Relaxed crystal structures

BePo (F-43m), relaxed in HSE06:
{"group": "F-43m", "cell": {"a": 5.844}, "sites": [["Be", "4a", 0, 0, 0], ["Po", "4c", 0.25, 0.25, 0.25]]}

MgBeTeS (P3m1), relaxed in HSE06:
{"group": "P3m1", "cell": {"a": 4.017, "c": 6.528}, "sites": [["Be", "1b", "1/3", "2/3", 0], ["S", "1b", "1/3", "2/3", 0.3206], ["Mg", "1c", "2/3", "1/3", 0.4367], ["Te", "1c", "2/3", "1/3", 0.868]]}

Mg2Be2TeSe3 (C2), relaxed in HSE06:
{"group": "C2", "cell": {"a": 12.456, "b": 5.763, "c": 5.767, "beta": 118.75}, "sites": [["Te", "2a", 0, 0.202, 0], ["Se", "2b", 0, 0.7916, 0.5], ["Se", "4c", 0.7502, 0.2426, 0.2015], ["Be", "4c", 0.87, 0.9857, 0.132], ["Mg", "4c", 0.8682, 0.514, 0.6045]]}

CaMgBe2Se4 (I-4), relaxed in HSE06:
{"group": "I-4", "cell": {"a": 6.017, "c": 9.947}, "sites": [["Be", "2a", 0, 0, 0], ["Be", "2c", 0, 0.5, 0.25], ["Ca", "2b", 0, 0, 0.5], ["Mg", "2d", 0, 0.5, 0.75], ["Se", "8g", 0.1858, 0.2334, 0.1332]]}

NaBe2AlSe4 (I-4), relaxed in HSE06:
{"group": "I-4", "cell": {"a": 5.61, "c": 10.77}, "sites": [["Be", "2a", 0, 0, 0], ["Be", "2c", 0, 0.5, 0.25], ["Na", "2b", 0, 0, 0.5], ["Al", "2d", 0, 0.5, 0.75], ["Se", "8g", 0.2071, 0.2277, 0.1335]]}

NaAlSe2 (I-42d), relaxed in HSE06:
{"group": "I-42d", "cell": {"a": 6.582, "c": 9.806}, "sites": [["Al", "4a", 0, 0, 0], ["Na", "4b", 0, 0, 0.5], ["Se", "8d", 0.1863, 0.25, 0.125]]}

MgBeSe2 (Cmmm), relaxed in HSE06:
{"group": "Cmmm", "cell": {"a": 9.235, "b": 10.038, "c": 3.898}, "sites": [["Be", "4g", 0.1626, 0, 0], ["Se", "4i", 0, 0.1662, 0], ["Se", "4h", 0.2926, 0, 0.5], ["Mg", "4j", 0, 0.3249, 0.5]]}
